Relaxed point defects in BaTiO3 (R3m)

Each is one defect in a periodic cell, named by the atoms that it adds and removes. Nearby atoms may have rearranged, and its site needn't be the most stable one. Unless it was free, the lattice is the bulk crystal's, which may come from another functional.

One Ba vacancy (Ba11O36Ti12, charge -2), loosely relaxed in r2SCAN:
59
Lattice="-5.6801 6.5588 -4.6628 2.84 8.1985 4.6628 5.6801 6.5588 -4.6628" pbc="T T T"
O -2.832 9.803 -6.892
O 2.84 9.803 -6.888
O -1.415 12.298 -6.888
O 1.428 12.302 -6.882
O 0.009 14.775 -6.885
O 1.461 17.233 -6.893
Ti 0 13.112 -5.99
Ba -0.003 6.558 -4.662
Ba -2.836 11.471 -4.671
Ba 2.849 11.476 -4.662
O -2.798 6.545 -4.579
O 2.803 6.539 -4.578
O -1.389 9.037 -4.555
O 1.397 9.04 -4.551
O -4.254 9.063 -4.592
O 4.264 9.062 -4.583
O 0.004 11.464 -4.574
O 1.446 13.958 -4.576
O 4.239 13.954 -4.559
Ba 0.003 16.407 -4.646
O 2.845 16.365 -4.557
O 1.39 18.835 -4.594
Ti 5.685 9.745 -3.611
Ti 0.001 9.838 -3.576
Ti 2.832 14.757 -3.566
Ba -2.845 8.2 -2.343
Ba 2.858 8.187 -2.338
O -2.833 13.078 -2.304
Ba -0.018 13.134 -2.323
Ba 5.705 13.118 -2.325
O -1.382 15.596 -2.297
Ba 2.847 18.037 -2.336
O -1.389 5.766 -2.228
O 1.399 5.764 -2.238
O 0.004 8.179 -2.23
O -1.439 10.685 -2.237
O 1.445 10.681 -2.235
O 4.23 10.677 -2.23
O 2.843 13.096 -2.233
O 1.399 15.583 -2.237
O 4.292 15.582 -2.23
Ti 5.745 16.358 -1.253
Ti 0.008 6.537 -1.233
Ti -2.845 11.544 -1.245
Ti 2.841 11.474 -1.221
Ti -0.062 16.36 -1.249
Ba 0.004 9.843 0.004
O 0.008 4.895 0.096
O 1.449 7.392 0.09
O 4.236 7.405 0.073
O 2.844 9.821 0.087
O -1.378 12.274 0.08
O 1.392 12.321 0.096
O 4.296 12.318 0.093
Ti 2.845 8.186 1.117
Ti 5.753 13.149 1.05
Ti -0.072 13.153 1.055
Ba 2.836 11.469 2.326
O 1.385 9.039 2.362
